Relaxed surfaces of Mo2Ga2C (P63/mmc)

Miller indices refer to the conventional cell with roughly a = 3.0 Å, c = 18.1 Å. A slab's termination, or an adsorbate's site, needn't be the most stable one. Unless it was free, the lattice is the bulk crystal's, which may come from another functional.

A (10-12) slab (10 C, 20 Ga and 20 Mo atoms), relaxed in r2SCAN:
50
Lattice="3.0484 0 0 0 18.7201 0 0 0 27.0597" pbc="T T F"
Mo 0 15.518 7.48
Ga 0 10.675 7.803
Mo 1.524 8.533 8.216
C 0 7.142 8.345
Ga 0 13.11 8.312
C 1.524 16.557 8.33
Ga 0 1.179 9.024
Ga 0 3.657 8.984
Mo 1.524 5.855 8.992
Mo 0 17.368 9.563
Mo 1.524 14.927 9.833
Ga 1.524 10.025 10.336
Mo 0 7.732 10.515
Ga 1.524 12.43 10.8
C 1.524 6.333 10.984
C 0 15.809 10.989
Ga 1.524 0.341 11.179
Mo 0 4.977 11.544
Ga 1.524 2.756 11.714
Mo 1.524 16.634 12.181
Mo 0 14.154 12.346
Ga 0 9.289 12.744
Mo 1.524 7.017 12.997
Ga 0 11.652 13.367
C 0 5.637 13.53
C 1.524 14.997 13.53
Ga 0 18.342 13.693
Mo 1.524 4.258 14.062
Ga 0 1.985 14.315
Mo 0 15.841 14.714
Mo 1.524 13.36 14.879
Ga 1.524 8.519 15.346
Mo 0 6.297 15.515
Ga 1.524 10.934 15.88
C 1.524 4.941 16.075
C 0 14.185 16.07
Ga 1.524 17.564 16.26
Mo 0 3.543 16.545
Ga 1.524 1.249 16.724
Mo 1.524 15.068 17.226
Mo 0 12.626 17.497
Ga 0 10.095 18.035
Mo 1.524 5.419 18.068
Ga 0 7.618 18.076
C 0 4.133 18.714
C 1.524 13.438 18.73
Ga 0 16.884 18.748
Mo 1.524 2.742 18.844
Ga 0 0.6 19.257
Mo 0 14.477 19.58

A (20-23) slab (16 C, 32 Ga and 32 Mo atoms), relaxed in r2SCAN with the first 33 atoms held:
80
Lattice="3.0484 0 0 1.5242 36.783 0 0 0 26.375" pbc="T T F"
Ga 1.524 13.026 11.136
Mo 3.048 33.556 11.157
Ga 1.524 22.174 11.351
C 1.524 7.064 11.624
Ga 3.048 28.737 11.897
Ga 1.524 1.103 12.112
Mo 1.524 17.355 12.091
Mo 3.048 5.732 12.231
Mo 1.524 26.504 12.305
C 1.524 34.509 12.268
Mo 3.048 14.88 12.446
Ga 3.048 31.133 12.425
Ga 1.524 3.499 12.64
C 3.048 25.171 12.913
Ga 3.048 10.061 13.186
Ga 3.048 19.21 13.401
Mo 3.048 35.463 13.38
Mo 1.524 23.839 13.52
Mo 1.524 7.828 13.594
C 1.524 15.834 13.557
Ga 3.048 12.457 13.714
Mo 1.524 32.988 13.735
Ga 3.048 21.606 13.929
C 3.048 6.496 14.202
Ga 1.524 28.169 14.475
Ga 3.048 0.534 14.69
Mo 3.048 16.787 14.669
Mo 1.524 5.164 14.809
C 3.048 33.941 14.846
Mo 3.048 25.935 14.883
Mo 1.524 14.312 15.024
Ga 1.524 30.565 15.003
Ga 3.048 2.93 15.218
Mo 3.048 15.936 7.515
Ga 3.048 11.114 8.111
C 1.524 17.041 8.291
Ga 3.048 13.557 8.481
Mo 1.524 9.014 8.683
Mo 1.524 33.999 8.785
C 3.048 7.634 8.916
Ga 1.524 29.182 9.373
Mo 3.048 17.847 9.491
C 3.048 35.093 9.566
Mo 1.524 6.409 9.654
Ga 3.048 4.194 9.845
Ga 1.524 31.642 9.788
Ga 3.048 1.693 9.906
Mo 1.524 15.444 9.879
Mo 3.048 27.064 9.939
C 1.524 25.676 10.192
Ga 1.524 10.646 10.694
Ga 1.524 19.77 10.676
Mo 1.524 36.005 10.732
Mo 3.048 8.386 11.037
C 3.048 16.413 10.968
Mo 3.048 24.477 10.969
C 1.524 24.627 15.507
Ga 1.524 11.853 15.9
Ga 1.524 18.666 15.935
Mo 1.524 34.873 15.945
Ga 1.524 9.357 15.979
Mo 3.048 23.283 16.069
Mo 3.048 7.147 16.175
C 3.048 15.189 16.212
Ga 1.524 21.034 16.418
Mo 3.048 32.434 16.379
C 1.524 5.933 16.929
Mo 1.524 16.321 17.027
Mo 3.048 4.56 17.19
Ga 3.048 29.967 17.211
Ga 1.524 -0.001 17.322
Ga 3.048 27.465 17.285
Mo 1.524 25.244 17.481
C 1.524 33.343 17.546
Ga 1.524 2.449 17.749
C 3.048 24.017 18.212
Mo 3.048 34.432 18.329
Ga 3.048 18.021 18.444
Mo 1.524 22.636 18.436
Ga 3.048 20.49 18.987

A (10-18) slab (12 C, 24 Ga and 24 Mo atoms), relaxed in r2SCAN with the first 30 atoms held:
60
Lattice="3.0484 0 0 0 27.7237 0 0 0 28.103" pbc="T T F"
Mo 1.524 20.046 12.305
Ga 1.524 26.941 12.262
Ga 0 2.817 12.421
Mo 0 9.712 12.378
C 0 7.613 12.626
C 0 21.475 12.626
Ga 0 12.408 12.832
Mo 0 5.514 12.875
Mo 1.524 22.903 12.948
Ga 1.524 16.009 12.991
Mo 0 18.035 14.015
Ga 0 24.929 13.972
Ga 1.524 0.806 14.131
Mo 1.524 7.701 14.088
C 1.524 5.602 14.337
C 1.524 19.464 14.337
Ga 1.524 10.397 14.542
Mo 1.524 3.503 14.585
Ga 0 13.998 14.701
Mo 0 20.892 14.658
Mo 1.524 16.024 15.725
Ga 1.524 22.918 15.682
Mo 0 5.689 15.798
Ga 0 26.519 15.841
C 0 3.591 16.047
C 0 17.453 16.047
Mo 0 1.492 16.296
Ga 0 8.386 16.252
Ga 1.524 11.987 16.411
Mo 1.524 18.881 16.368
Ga 1.524 8.824 7.226
C 1.524 13.424 7.501
Mo 1.524 11.437 7.834
Mo 0 13.733 8.719
Ga 0 7.064 8.842
C 0 11.671 9.202
Mo 0 9.603 9.535
Ga 1.524 20.255 9.584
Ga 0 16.151 9.741
Mo 1.524 11.762 10.673
Mo 0 22.163 10.677
Ga 1.524 4.751 10.755
C 1.524 23.616 10.812
C 1.524 9.631 10.957
Mo 1.524 7.502 11.123
Ga 1.524 14.322 11.133
Ga 0 18.149 11.183
Mo 0 24.841 11.438
Mo 1.524 3.498 17.38
Mo 0 14.029 17.442
Ga 0 20.969 17.359
C 1.524 15.435 17.795
Mo 0 16.873 18.022
Ga 1.524 5.997 18.078
Ga 0 10.118 18.089
Mo 1.524 12.165 18.981
Ga 1.524 18.671 19.314
C 0 13.407 19.613
Mo 1.524 14.873 19.746
Ga 0 16.845 20.813

A (10-14) slab (10 C, 20 Ga and 20 Mo atoms), relaxed in r2SCAN with the first 20 atoms held:
50
Lattice="3.0484 0 0 0 20.8345 0 0 0 27.4759" pbc="T T F"
Mo 0 10.905 11.841
Ga 1.524 16.065 11.813
Ga 0 8.209 12.298
Mo 1.524 13.369 12.269
Mo 0 2.506 13.028
Ga 1.524 18.18 13.056
C 1.524 1.051 13.193
C 1.524 11.468 13.193
Ga 1.524 4.756 13.33
Mo 0 20.431 13.359
Mo 1.524 9.567 14.117
Ga 0 14.727 14.089
Mo 0 12.031 14.545
Ga 1.524 6.871 14.573
Mo 1.524 1.168 15.303
Ga 0 16.842 15.332
C 0 10.13 15.469
C 0 20.547 15.469
Ga 0 3.418 15.606
Mo 1.524 19.093 15.634
Mo 0 13.215 7.542
Ga 0 10.62 7.699
C 1.524 14.217 8.475
Mo 1.524 12.335 9.619
Ga 1.524 9.724 9.873
Mo 0 14.743 9.896
Ga 0 17.336 9.874
Ga 0 19.725 10.589
C 0 2.437 10.78
Mo 1.524 3.819 10.958
C 0 12.872 10.954
Mo 1.524 1.035 11.118
Ga 0 6.023 11.091
Mo 0 8.229 16.484
Ga 1.524 13.33 16.454
Ga 0 5.679 16.593
Mo 1.524 10.674 16.806
Ga 1.524 15.518 17.541
Mo 0 20.649 17.527
C 1.524 19.222 17.772
Ga 1.524 1.997 17.919
C 1.524 8.742 17.87
Mo 0 17.776 17.905
Ga 0 12.083 18.727
Mo 0 9.545 18.952
Ga 0 14.333 19.823
Mo 1.524 19.332 19.802
Mo 1.524 16.522 19.959
Ga 0 0.711 20.126
C 0 17.901 20.162

A (10-13) slab (10 C, 20 Ga and 20 Mo atoms), relaxed in r2SCAN with the first 20 atoms held:
50
Lattice="3.0484 0 0 1.5242 19.6288 0 0 0 27.0602" pbc="T T F"
Ga 1.524 17.644 11.494
Mo 1.524 5.382 11.858
Ga 3.048 7.652 11.897
Mo 3.048 12.522 12.121
C 3.048 3.956 12.191
Mo 1.524 15.019 12.26
Ga 3.048 0.26 12.484
Mo 1.524 2.53 12.524
Ga 3.048 9.897 12.887
C 1.524 13.238 13.398
Ga 3.048 16.579 13.91
Mo 3.048 4.316 14.273
Ga 1.524 6.587 14.312
Mo 1.524 11.457 14.537
C 1.524 2.891 14.606
Mo 3.048 13.953 14.676
Mo 3.048 1.465 14.939
Ga 3.048 18.824 14.9
Ga 1.524 8.832 15.302
C 3.048 12.173 15.814
Mo 3.048 14.401 7.541
Ga 3.048 11.901 8.038
C 1.524 15.419 8.438
Ga 3.048 18.669 9.425
Ga 1.524 8.625 9.495
C 1.524 5.043 9.632
Mo 3.048 6.437 9.639
Mo 1.524 13.628 9.758
Mo 3.048 16.101 9.761
Ga 1.524 1.497 9.866
Mo 3.048 3.698 10.135
Ga 1.524 10.99 10.31
C 3.048 14.351 11.006
Ga 1.524 15.461 16.414
Mo 1.524 3.271 16.659
Ga 3.048 5.479 16.841
Mo 3.048 10.404 17.037
C 3.048 1.858 17.057
Mo 1.524 12.86 17.081
Ga 1.524 17.761 17.227
Mo 1.524 0.419 17.33
Ga 3.048 7.874 17.413
C 1.524 11.06 18.359
Ga 3.048 14.457 18.819
Mo 3.048 2.087 19.079
Ga 1.524 4.293 19.177
Mo 3.048 11.968 19.346
Mo 1.524 18.977 19.524
C 1.524 0.725 19.58
Ga 3.048 16.796 19.644

A (10-15) slab (20 C, 40 Ga and 40 Mo atoms), relaxed in r2SCAN:
100
Lattice="6.0967 0 0 1.5242 22.289 0 0 0 25.2162" pbc="T T F"
C 1.529 22.221 7.475
Ga 3.049 6.846 7.867
Ga 6.096 6.845 7.872
Ga 4.561 17.77 8.101
Mo 1.529 20.332 8.084
Mo 4.576 20.32 8.147
C 3.049 10.419 8.228
C 6.098 10.421 8.225
Ga 1.489 17.715 8.182
Mo 1.525 8.985 8.443
Mo 4.572 8.986 8.444
Mo 1.525 11.753 8.556
Mo 4.573 11.753 8.557
Mo 1.531 0.395 8.661
Mo 4.572 0.394 8.66
Ga 1.617 2.939 8.834
Ga 4.475 2.937 8.835
Ga 3.05 13.926 8.87
Ga 6.098 13.924 8.877
C 3.05 20.721 9.418
C 6.1 20.722 9.413
Ga 1.515 5.186 9.856
Ga 4.579 5.186 9.855
Ga 3.054 16.074 10.123
Ga 6.093 16.061 10.142
Mo 3.048 18.772 10.209
Mo 6.097 18.772 10.215
Mo 3.048 7.314 10.531
Mo 6.096 7.321 10.534
C 1.526 8.79 10.473
C 4.571 8.791 10.473
Mo 3.048 10.251 10.503
Mo 6.097 10.254 10.495
Ga 6.098 1.526 10.616
Ga 3.048 1.497 10.73
Mo 1.523 21.178 10.811
Mo 4.576 21.165 10.829
Ga 1.531 12.475 11.038
Ga 4.565 12.477 11.036
C 1.526 19.205 11.592
C 4.569 19.2 11.602
Ga 3.049 3.548 12.083
Ga 6.098 3.521 12.076
Mo 1.525 17.17 12.219
Mo 4.574 17.169 12.212
Ga 1.535 14.494 12.388
Ga 4.558 14.478 12.411
Mo 1.522 5.757 12.592
Mo 4.575 5.757 12.592
C 3.049 7.233 12.607
C 6.096 7.239 12.61
Mo 1.526 8.715 12.625
Mo 4.57 8.715 12.624
Ga 3.037 22.267 12.828
Ga 6.111 22.283 12.805
Mo 3.048 19.591 12.997
Mo 6.095 19.592 13.004
Ga 6.096 10.924 13.134
Ga 3.047 10.951 13.14
C 3.047 17.556 13.624
C 6.1 17.561 13.614
Ga 1.518 1.997 14.178
Ga 4.58 1.995 14.18
Mo 3.05 15.583 14.405
Mo 6.094 15.596 14.387
Ga 6.097 12.975 14.486
Ga 3.047 12.946 14.6
Mo 3.048 4.218 14.721
Mo 6.097 4.221 14.714
C 1.523 5.682 14.743
C 4.574 5.681 14.743
Mo 3.049 7.151 14.682
Mo 6.097 7.158 14.685
Mo 1.525 17.989 15.007
Mo 4.573 17.989 15.001
Ga 1.519 20.687 15.093
Ga 4.576 20.7 15.075
Ga 1.533 9.286 15.36
Ga 4.567 9.286 15.361
C 1.523 16.04 15.798
C 4.569 16.039 15.804
Ga 3.047 0.548 16.339
Ga 6.095 0.546 16.346
Ga 1.432 11.533 16.382
Ga 4.67 11.535 16.381
Mo 1.517 14.077 16.555
Mo 4.573 14.078 16.557
Mo 1.524 2.719 16.66
Mo 4.572 2.719 16.659
Mo 1.523 5.487 16.773
Mo 4.573 5.486 16.772
C 3.047 4.051 16.991
C 6.096 4.053 16.988
Ga 3.083 19.046 17.034
Mo 3.044 16.429 17.132
Mo 6.094 16.441 17.07
Ga 6.108 18.991 17.115
Ga 3.049 7.627 17.345
Ga 6.096 7.626 17.349
C 3.044 14.54 17.741

A (10-13) slab (20 C, 40 Ga and 40 Mo atoms), relaxed in r2SCAN:
100
Lattice="6.0967 0 0 1.5242 19.6288 0 0 0 26.6576" pbc="T T F"
C 0.003 0.029 7.503
Ga 1.62 3.26 8.24
Ga 4.476 3.26 8.241
Ga 1.523 12.881 8.262
Ga 4.571 12.883 8.268
C 1.524 9.29 8.365
C 4.572 9.289 8.363
Mo 3.048 10.687 8.411
Mo 6.096 10.691 8.41
Mo 1.523 17.941 8.463
Mo 4.571 17.87 8.546
Mo 1.531 0.717 8.583
Mo 4.564 0.716 8.585
Ga 1.506 5.732 8.584
Ga 4.588 5.732 8.586
Mo 3.048 7.933 8.849
Mo 6.096 7.939 8.848
Ga 1.523 15.262 9.046
Ga 4.575 15.226 9.179
C 3.048 18.547 9.684
C 6.095 18.546 9.682
Ga 6.097 2.21 10.262
Ga 3.049 2.204 10.376
Mo 1.524 9.602 10.592
Mo 4.573 9.604 10.591
Ga 3.047 11.902 10.693
Ga 6.099 11.901 10.697
Mo 3.047 16.779 10.846
C 3.048 8.157 10.885
C 6.097 8.158 10.886
Mo 6.093 16.777 10.851
Mo 1.522 19.274 10.956
Mo 4.573 19.259 10.969
Ga 3.048 4.525 11.181
Ga 6.097 4.507 11.18
Mo 1.524 6.744 11.274
Mo 4.573 6.745 11.273
Ga 3.035 14.19 11.543
Ga 6.108 14.182 11.56
C 1.524 17.502 12.123
C 4.57 17.484 12.133
Ga 1.502 1.202 12.651
Ga 4.592 1.198 12.661
Mo 3.049 8.584 12.968
Mo 6.096 8.581 12.968
Ga 1.527 10.863 13.008
Ga 4.57 10.862 13.012
C 1.524 7.151 13.329
C 4.573 7.151 13.329
Mo 1.522 15.71 13.256
Mo 4.575 15.706 13.257
Mo 3.051 18.222 13.402
Mo 6.094 18.225 13.401
Ga 1.521 3.44 13.65
Ga 4.575 3.441 13.646
Mo 3.049 5.722 13.69
Mo 6.096 5.719 13.69
Ga 1.547 13.101 14.007
Ga 4.553 13.105 13.997
C 3.049 16.43 14.535
C 6.099 16.447 14.525
Ga 0.013 0.113 15.115
Ga 3.037 0.121 15.098
Mo 1.524 7.559 15.383
Mo 4.572 7.558 15.385
Ga 3.048 9.796 15.478
Ga 6.097 9.778 15.477
Mo 3.05 14.658 15.702
Mo 6.097 14.672 15.688
C 3.048 6.145 15.771
C 6.097 6.146 15.773
Mo 1.526 17.153 15.812
Mo 4.576 17.155 15.806
Ga 3.046 2.402 15.961
Ga 6.098 2.4 15.965
Mo 1.524 4.701 16.066
Mo 4.573 4.699 16.067
Ga 6.097 12.099 16.282
Ga 3.048 12.093 16.396
C 1.524 15.385 16.973
C 4.574 15.385 16.976
Ga 6.094 18.706 17.478
Ga 3.05 18.67 17.612
Mo 3.049 6.364 17.81
Mo 6.097 6.37 17.809
Ga 1.543 8.571 18.073
Ga 4.557 8.571 18.072
Mo 1.517 13.586 18.075
Mo 4.581 13.587 18.073
Mo 6.098 16.062 18.112
Mo 3.049 3.612 18.248
Mo 6.097 3.616 18.247
Mo 3.05 15.991 18.195
C 1.525 5.013 18.292
C 4.573 5.013 18.295
Ga 1.525 1.422 18.396
Ga 4.574 1.42 18.389
Ga 1.428 11.043 18.418
Ga 4.669 11.043 18.416
C 3.046 14.274 19.154
